Relaxed crystal structures

Ba2AgIO6 (Fm-3m), relaxed in r2SCAN:
{"group": "Fm-3m", "cell": {"a": 8.464}, "sites": [["Ag", "4a", 0, 0, 0], ["Ba", "8c", 0.25, 0.25, 0.25], ["I", "4b", 0.5, 0.5, 0.5], ["O", "24e", 0.2762, 0, 0]]}

RbBa2IO6 (Fm-3m), relaxed in r2SCAN:
{"group": "Fm-3m", "cell": {"a": 8.804}, "sites": [["Rb", "4a", 0, 0, 0], ["Ba", "8c", 0.25, 0.25, 0.25], ["I", "4b", 0.5, 0.5, 0.5], ["O", "24e", 0.2867, 0, 0]]}

Cs2BaXeO6 (Fm-3m), relaxed in r2SCAN:
{"group": "Fm-3m", "cell": {"a": 9.015}, "sites": [["Ba", "4a", 0, 0, 0], ["Cs", "8c", 0.25, 0.25, 0.25], ["Xe", "4b", 0.5, 0.5, 0.5], ["O", "24e", 0.294, 0, 0]]}

KBa2BrO6 (Fm-3m), relaxed in r2SCAN:
{"group": "Fm-3m", "cell": {"a": 8.441}, "sites": [["K", "4a", 0, 0, 0], ["Ba", "8c", 0.25, 0.25, 0.25], ["Br", "4b", 0.5, 0.5, 0.5], ["O", "24e", 0.2882, 0, 0]]}

TlBa2IO6 (Fm-3m), relaxed in r2SCAN:
{"group": "Fm-3m", "cell": {"a": 8.79}, "sites": [["Tl", "4a", 0, 0, 0], ["Ba", "8c", 0.25, 0.25, 0.25], ["I", "4b", 0.5, 0.5, 0.5], ["O", "24e", 0.2844, 0, 0]]}
